Relaxed structures: I-42d ZnSnSb2(101) on P42/mnm SnO2(110)

2 cells of ZnSnSb2(101) on 4 of SnO2(110), with [010] along [001]; the film is strained by +1.9% and −4.7% in the plane and +0.8% along its normal. The learned potential PET-MAD placed the film on the substrate, for up to three pairs of terminations. DFT then relaxed up to 6 Å on each side of the interface, with the rest of the substrate held and the rest of the film rigid, and the same atoms of each slab alone.

The interface (96 O, 32 Sb, 64 Sn and 16 Zn atoms), relaxed in r2SCAN+rVV10:
208
Lattice="6.4097 0 0 0 13.4405 0 0 0 56" pbc="T T F"
O 3.204 0 6.699
O 6.409 0 6.699
O 3.204 6.721 6.699
O 6.409 6.721 6.699
O 1.602 2.111 7.872
O 4.807 2.111 7.872
O 1.602 4.6 7.869
O 4.806 4.6 7.869
Sn 1.602 6.716 7.864
Sn 4.807 6.716 7.864
O 1.602 8.831 7.872
O 4.807 8.831 7.872
O 1.602 11.32 7.869
O 4.806 11.32 7.869
Sn 1.602 13.437 7.864
Sn 4.807 13.437 7.864
Sn 3.204 3.356 8.135
Sn 6.409 3.356 8.135
Sn 3.204 10.076 8.135
Sn 6.409 10.076 8.135
O 0.001 6.716 9.312
O 3.206 6.716 9.312
O 0.001 13.437 9.312
O 3.206 13.437 9.312
O -0.001 3.359 10.128
O 3.204 3.359 10.128
O -0.001 10.08 10.128
O 3.204 10.08 10.128
O 1.603 1.313 11.405
O 4.807 1.313 11.405
Sn 1.602 3.358 11.448
Sn 4.807 3.358 11.448
O 1.602 5.403 11.406
O 4.807 5.403 11.406
Sn 0 6.718 11.358
Sn 3.205 6.718 11.358
O 1.603 8.033 11.405
O 4.807 8.033 11.405
Sn 1.602 10.078 11.448
Sn 4.807 10.078 11.448
O 1.602 12.123 11.406
O 4.807 12.123 11.406
Sn 0 13.438 11.358
Sn 3.205 13.438 11.358
O 0 3.36 12.704
O 3.205 3.36 12.704
O 0 10.08 12.704
O 3.205 10.08 12.704
O 0 0 13.452
O 3.205 0 13.452
O 0 6.72 13.452
O 3.205 6.72 13.452
Sn 1.602 0 14.758
Sn 4.807 0 14.758
O 1.602 2.054 14.758
O 4.807 2.054 14.758
Sn 0 3.36 14.758
Sn 3.205 3.36 14.758
O 1.602 4.666 14.758
O 4.807 4.666 14.758
Sn 1.602 6.72 14.758
Sn 4.807 6.72 14.758
O 1.602 8.774 14.758
O 4.807 8.774 14.758
Sn 0 10.08 14.758
Sn 3.205 10.08 14.758
O 1.602 11.386 14.758
O 4.807 11.386 14.758
O 0 0 16.064
O 3.205 0 16.064
O 0 6.72 16.064
O 3.205 6.72 16.064
O 0 3.36 16.812
O 3.205 3.36 16.812
O 0 10.08 16.812
O 3.205 10.08 16.812
Sn 0 0 18.119
Sn 3.205 0 18.119
O 1.602 1.306 18.119
O 4.807 1.306 18.119
Sn 1.602 3.36 18.119
Sn 4.807 3.36 18.119
O 1.602 5.414 18.119
O 4.807 5.414 18.119
Sn 0 6.72 18.119
Sn 3.205 6.72 18.119
O 1.602 8.026 18.119
O 4.807 8.026 18.119
Sn 1.602 10.08 18.119
Sn 4.807 10.08 18.119
O 1.602 12.134 18.119
O 4.807 12.134 18.119
O 0 3.36 19.425
O 3.205 3.36 19.425
O 0 10.08 19.425
O 3.205 10.08 19.425
O 0 0 20.173
O 3.205 0 20.173
O 0 6.72 20.173
O 3.205 6.72 20.173
Sn 3.214 10.089 21.448
O 4.813 11.402 21.44
Sn 1.585 0.001 21.47
Sn 4.822 0.006 21.461
O 1.596 2.042 21.471
O 4.807 2.048 21.484
Sn 0.001 3.353 21.496
Sn 3.199 3.36 21.477
O 1.591 4.664 21.484
O 4.814 4.655 21.492
Sn 1.597 6.721 21.48
Sn 4.814 6.711 21.467
O 1.603 8.786 21.51
O 4.806 8.773 21.478
Sn 6.4 10.083 21.465
O 1.597 11.392 21.492
O 3.21 0.01 22.754
O 3.216 6.663 22.757
O 6.401 6.738 22.799
O 6.398 13.439 22.855
O 3.168 3.315 23.52
O 3.259 10.184 23.479
O 6.355 10.161 23.527
O 0.003 3.294 23.567
O 1.699 8.057 24.621
Sn 3.203 0.019 24.732
Sn 1.623 10.094 24.688
Sn 4.761 3.366 24.843
O 4.838 5.443 24.833
Sn 3.206 6.676 24.784
O 4.724 8.041 24.844
Sn 1.587 3.377 24.935
O 1.58 5.441 24.874
Sn 0.01 6.79 24.865
Sn 4.768 10.077 24.888
O 1.64 12.146 24.857
O 1.618 1.282 25.016
O 4.777 1.276 24.99
O 4.755 12.139 25.029
Sn 6.401 13.425 24.959
O 3.198 3.442 26.144
O 0.044 9.878 26.104
O 3.116 10.107 26.108
O 6.33 3.418 26.171
Sb 0.633 8.281 27.354
Zn 2.342 10.596 27.812
Zn 5.678 4.02 27.876
Sb 3.655 5.715 27.895
Sb 0.691 12.67 27.905
Sn 2.671 1.338 28.424
Sn 5.035 7.798 29.181
Sb 0.591 2.877 29.744
Sb 3.668 10.079 29.92
Sn 2.155 5.123 30.28
Sn 5.533 12.146 30.259
Sb 3.651 0.615 31.064
Sb 0.567 7.271 31.179
Zn 5.34 2.466 31.777
Zn 2.104 9.278 31.843
Sb 3.959 4.599 32.427
Sb 0.726 11.362 32.464
Zn 5.437 6.633 33.175
Zn 2.232 13.354 33.175
Sb 0.581 1.848 33.726
Sb 3.786 8.569 33.726
Sn 2.223 3.94 34.588
Sn 5.428 10.661 34.588
Sb 0.42 5.956 35.3
Sb 3.625 12.676 35.3
Sn 5.431 1.249 36.007
Sn 2.227 7.969 36.007
Sb 3.786 3.339 36.87
Sb 0.581 10.059 36.87
Zn 5.434 5.274 37.42
Zn 2.229 11.994 37.42
Sb 0.747 0.569 38.137
Sb 3.952 7.29 38.137
Zn 2.232 2.587 38.849
Zn 5.437 9.307 38.849
Sb 0.581 4.522 39.4
Sb 3.786 11.242 39.4
Sn 2.223 6.614 40.263
Sn 5.428 13.335 40.263
Sb 3.625 1.909 40.974
Sb 0.42 8.63 40.974
Sn 5.431 3.923 41.681
Sn 2.227 10.643 41.681
Sb 3.786 6.013 42.544
Sb 0.581 12.733 42.544
Zn 2.229 1.228 43.094
Zn 5.434 7.948 43.094
Sb 0.747 3.243 43.811
Sb 3.952 9.964 43.811
Zn 2.18 5.32 44.498
Zn 5.526 11.934 44.59
Sb 3.806 0.455 44.969
Sb 0.54 7.235 45.094
Sn 5.269 2.629 45.868
Sn 2.368 9.179 46.02
Sb 3.501 4.709 46.684
Sb 0.686 11.326 46.662
Sn 2.354 0.075 47.345
Sn 5.627 6.481 47.51
Zn 1.089 4.497 47.984
Sb 0.201 1.823 48.239
Zn 5.071 10.986 48.27
Sb 3.837 8.644 48.396
Sb 4.453 13.372 49.292

The strained slab of I-42d ZnSnSb2(101) alone (32 Sb, 16 Sn and 16 Zn atoms), relaxed in r2SCAN+rVV10:
64
Lattice="6.4097 0 0 0 13.4405 0 0 0 35.84" pbc="T T F"
Sb 1.272 7.896 6.766
Sb 0.648 12.63 7.634
Sb 3.383 6.013 7.834
Zn 1.86 10.277 7.796
Zn 4.261 3.322 8.076
Sn 2.398 1.353 8.549
Sn 5.555 7.759 8.696
Sb 0.27 3.124 9.364
Sb 3.902 9.965 9.377
Sn 5.6 12.105 10.041
Sn 2.019 5.211 10.2
Sb 3.729 0.585 10.958
Sb 0.574 7.398 11.082
Zn 2.332 9.337 11.445
Zn 5.368 2.506 11.555
Sb 3.912 4.572 12.226
Sb 0.768 11.304 12.245
Zn 5.412 6.621 12.965
Zn 2.208 13.341 12.965
Sb 0.556 1.836 13.516
Sb 3.761 8.556 13.516
Sn 2.198 3.928 14.379
Sn 5.403 10.648 14.379
Sb 0.395 5.943 15.091
Sb 3.6 12.664 15.091
Sn 5.407 1.237 15.798
Sn 2.202 7.957 15.798
Sb 3.761 3.326 16.661
Sb 0.556 10.047 16.661
Zn 5.409 5.262 17.21
Zn 2.204 11.982 17.21
Sb 0.722 0.557 17.928
Sb 3.927 7.277 17.928
Zn 2.208 2.575 18.64
Zn 5.412 9.295 18.64
Sb 0.556 4.51 19.191
Sb 3.761 11.23 19.191
Sn 2.198 6.602 20.054
Sn 5.403 13.322 20.054
Sb 3.6 1.897 20.765
Sb 0.395 8.617 20.765
Sn 5.407 3.911 21.472
Sn 2.202 10.631 21.472
Sb 3.761 6 22.335
Sb 0.556 12.721 22.335
Zn 2.204 1.215 22.885
Zn 5.409 7.936 22.885
Sb 0.722 3.231 23.602
Sb 3.927 9.951 23.602
Zn 2.155 5.307 24.288
Zn 5.501 11.922 24.381
Sb 3.781 0.443 24.76
Sb 0.515 7.223 24.885
Sn 5.244 2.617 25.659
Sn 2.343 9.167 25.811
Sb 3.476 4.697 26.475
Sb 0.661 11.314 26.453
Sn 2.329 0.062 27.136
Sn 5.602 6.469 27.301
Zn 1.064 4.485 27.775
Sb 0.176 1.811 28.03
Zn 5.046 10.973 28.061
Sb 3.812 8.632 28.187
Sb 4.428 13.36 29.083

The interface (96 O, 32 Sb, 64 Sn and 16 Zn atoms), relaxed in r2SCAN+rVV10:
208
Lattice="6.4097 0 0 0 13.4405 0 0 0 57.6" pbc="T T F"
O 3.204 0 6.973
O 6.409 0 6.973
O 3.204 6.721 6.973
O 6.409 6.721 6.973
O 1.602 2.111 8.147
O 4.807 2.111 8.147
O 1.602 4.6 8.144
O 4.806 4.6 8.144
Sn 1.602 6.716 8.139
Sn 4.807 6.716 8.139
O 1.602 8.831 8.147
O 4.807 8.831 8.147
O 1.602 11.32 8.144
O 4.806 11.32 8.144
Sn 1.602 13.437 8.139
Sn 4.807 13.437 8.139
Sn 3.204 3.356 8.409
Sn 6.409 3.356 8.409
Sn 3.204 10.076 8.409
Sn 6.409 10.076 8.409
O 0.001 6.716 9.586
O 3.206 6.716 9.586
O 0.001 13.437 9.586
O 3.206 13.437 9.586
O -0.001 3.359 10.402
O 3.204 3.359 10.402
O -0.001 10.08 10.402
O 3.204 10.08 10.402
Sn 0 6.718 11.633
Sn 3.205 6.718 11.633
Sn 0 13.438 11.633
Sn 3.205 13.438 11.633
O 1.603 1.313 11.68
O 4.807 1.313 11.68
Sn 1.602 3.358 11.722
Sn 4.807 3.358 11.722
O 1.602 5.403 11.681
O 4.807 5.403 11.681
O 1.603 8.033 11.68
O 4.807 8.033 11.68
Sn 1.602 10.078 11.722
Sn 4.807 10.078 11.722
O 1.602 12.123 11.681
O 4.807 12.123 11.681
O 0 3.36 12.979
O 3.205 3.36 12.979
O 0 10.08 12.979
O 3.205 10.08 12.979
O 0 0 13.727
O 3.205 0 13.727
O 0 6.72 13.727
O 3.205 6.72 13.727
Sn 1.602 0 15.033
Sn 4.807 0 15.033
O 1.602 2.054 15.033
O 4.807 2.054 15.033
Sn 0 3.36 15.033
Sn 3.205 3.36 15.033
O 1.602 4.666 15.033
O 4.807 4.666 15.033
Sn 1.602 6.72 15.033
Sn 4.807 6.72 15.033
O 1.602 8.774 15.033
O 4.807 8.774 15.033
Sn 0 10.08 15.033
Sn 3.205 10.08 15.033
O 1.602 11.386 15.033
O 4.807 11.386 15.033
O 0 0 16.339
O 3.205 0 16.339
O 0 6.72 16.339
O 3.205 6.72 16.339
O 0 3.36 17.087
O 3.205 3.36 17.087
O 0 10.08 17.087
O 3.205 10.08 17.087
Sn 0 0 18.393
Sn 3.205 0 18.393
O 1.602 1.306 18.393
O 4.807 1.306 18.393
Sn 1.602 3.36 18.393
Sn 4.807 3.36 18.393
O 1.602 5.414 18.393
O 4.807 5.414 18.393
Sn 0 6.72 18.393
Sn 3.205 6.72 18.393
O 1.602 8.026 18.393
O 4.807 8.026 18.393
Sn 1.602 10.08 18.393
Sn 4.807 10.08 18.393
O 1.602 12.134 18.393
O 4.807 12.134 18.393
O 0 3.36 19.699
O 3.205 3.36 19.699
O 0 10.08 19.699
O 3.205 10.08 19.699
O 0 0 20.447
O 3.205 0 20.447
O 0 6.72 20.447
O 3.205 6.72 20.447
Sn 4.825 0 21.715
O 4.806 4.685 21.73
Sn 1.599 6.722 21.714
Sn 4.807 6.722 21.709
O 4.8 8.756 21.727
O 1.604 2.061 21.784
O 4.806 2.063 21.767
Sn 3.21 3.368 21.777
Sn 6.406 3.367 21.769
O 1.605 4.681 21.76
O 1.599 8.761 21.758
Sn 3.204 10.075 21.777
Sn 6.4 10.075 21.763
O 1.598 11.38 21.776
O 4.802 11.38 21.758
Sn 1.583 13.439 21.755
O 3.206 6.721 23.047
O 3.234 13.432 22.969
O 6.4 6.721 23.066
O 6.378 13.438 23.09
O 6.384 3.466 23.815
O 3.211 9.97 23.846
O 6.354 9.988 23.804
O 3.24 3.49 23.85
Sn 3.205 0.018 24.934
O 1.663 1.325 24.909
O 1.647 12.143 24.937
Sn 3.191 6.724 25.034
Sn 1.595 3.359 25.137
Sn 6.391 6.724 25.068
Sn 1.54 10.088 25.144
Sn 0.025 0.011 25.201
O 4.771 1.288 25.187
Sn 4.821 3.351 25.249
Sn 4.786 10.101 25.242
O 4.751 12.181 25.248
O 1.603 5.457 25.321
O 1.59 7.984 25.318
O 4.787 5.459 25.369
O 4.775 7.99 25.368
O 0.039 3.278 26.43
O 6.399 10.188 26.422
O 3.173 3.275 26.48
O 3.103 10.193 26.457
Sb 1.305 0.237 27.822
Zn 2.883 11.571 27.8
Zn 2.617 2.598 28.237
Sb 0.976 4.646 28.708
Sb 4.801 10.731 29.31
Sn 5.994 13.152 29.983
Sb 4.212 1.896 30.317
Sb 1.007 8.728 30.297
Sn 2.446 6.37 30.359
Sn 6.076 3.872 31.111
Sn 2.849 10.599 31.326
Sb 4.558 6.018 32.12
Sb 1.308 12.801 32.172
Zn 6.173 8.047 32.541
Zn 2.946 1.343 32.565
Sb 1.389 3.315 33.314
Sb 4.637 9.998 33.406
Zn 2.89 5.35 34.06
Zn 6.095 12.07 34.06
Sb 4.443 0.565 34.611
Sb 1.238 7.285 34.611
Sn 6.085 2.657 35.474
Sn 2.88 9.377 35.474
Sb 4.282 4.672 36.186
Sb 1.077 11.392 36.186
Sn 6.089 6.686 36.893
Sn 2.884 13.406 36.893
Sb 1.238 2.055 37.756
Sb 4.443 8.775 37.756
Zn 2.887 3.99 38.305
Zn 6.092 10.711 38.305
Sb 1.405 6.006 39.023
Sb 4.609 12.726 39.023
Zn 6.095 1.303 39.735
Zn 2.89 8.024 39.735
Sb 4.443 3.239 40.286
Sb 1.238 9.959 40.286
Sn 6.085 5.331 41.148
Sn 2.88 12.051 41.148
Sb 1.077 0.626 41.86
Sb 4.282 7.346 41.86
Sn 2.884 2.639 42.567
Sn 6.089 9.36 42.567
Sb 1.238 4.729 43.43
Sb 4.443 11.449 43.43
Zn 2.887 6.664 43.98
Zn 6.092 13.385 43.98
Sb 4.609 1.96 44.697
Sb 1.405 8.68 44.697
Zn 6.061 4.008 45.389
Zn 2.976 10.62 45.48
Sb 1.352 12.661 45.88
Sb 4.446 5.964 45.954
Sn 6.051 8.106 46.811
Sn 2.866 1.374 46.868
Sb 1.059 3.423 47.51
Sb 4.187 9.975 47.749
Sn 5.758 12.209 47.718
Sn 2.848 5.482 48.247
Sb 1.363 7.769 49.04
Sb 4.29 0.599 49.198
Zn 5.528 2.902 49.186
Zn 5.99 6.163 49.866
Sb 4.155 4.617 50.602

The strained slab of I-42d ZnSnSb2(101) alone (32 Sb, 16 Sn and 16 Zn atoms), relaxed in r2SCAN+rVV10:
64
Lattice="6.4097 0 0 0 13.4405 0 0 0 38.4" pbc="T T F"
Sb 0.93 0.619 7.594
Zn 2.751 12.509 8.336
Zn 2.293 2.327 9.036
Sb 1.057 4.631 9.017
Sb 4.544 10.918 9.185
Sn 6.05 13.203 9.955
Sn 2.47 6.463 10.546
Sb 0.972 8.752 10.467
Sb 4.253 1.814 10.689
Sn 6.044 3.87 11.354
Sn 2.853 10.609 11.441
Sb 4.548 6.045 12.32
Sb 1.225 12.749 12.259
Zn 6.172 8.072 12.741
Zn 2.845 1.264 12.825
Sb 1.379 3.304 13.515
Sb 4.609 10.01 13.55
Zn 2.871 5.339 14.239
Zn 6.076 12.059 14.239
Sb 4.424 0.553 14.79
Sb 1.219 7.274 14.79
Sn 6.066 2.645 15.653
Sn 2.861 9.366 15.653
Sb 4.263 4.661 16.365
Sb 1.058 11.381 16.365
Sn 6.07 6.674 17.072
Sn 2.865 13.395 17.072
Sb 1.219 2.044 17.935
Sb 4.424 8.764 17.935
Zn 2.868 3.979 18.485
Zn 6.073 10.699 18.485
Sb 1.386 5.995 19.202
Sb 4.59 12.715 19.202
Zn 6.076 1.292 19.914
Zn 2.871 8.012 19.914
Sb 4.424 3.227 20.465
Sb 1.219 9.948 20.465
Sn 6.066 5.319 21.328
Sn 2.861 12.04 21.328
Sb 1.058 0.614 22.039
Sb 4.263 7.335 22.039
Sn 2.865 2.628 22.746
Sn 6.07 9.348 22.746
Sb 1.219 4.718 23.609
Sb 4.424 11.438 23.609
Zn 2.868 6.653 24.159
Zn 6.073 13.373 24.159
Sb 4.59 1.948 24.876
Sb 1.386 8.669 24.876
Zn 6.042 3.997 25.568
Zn 2.957 10.609 25.659
Sb 4.427 5.953 26.133
Sb 1.333 12.65 26.059
Sn 2.847 1.362 27.047
Sn 6.032 8.094 26.99
Sb 1.04 3.411 27.689
Sb 4.168 9.964 27.928
Sn 5.739 12.198 27.897
Sn 2.829 5.47 28.426
Sb 1.344 7.757 29.219
Sb 4.271 0.588 29.377
Zn 5.509 2.89 29.365
Zn 5.971 6.151 30.045
Sb 4.136 4.605 30.781
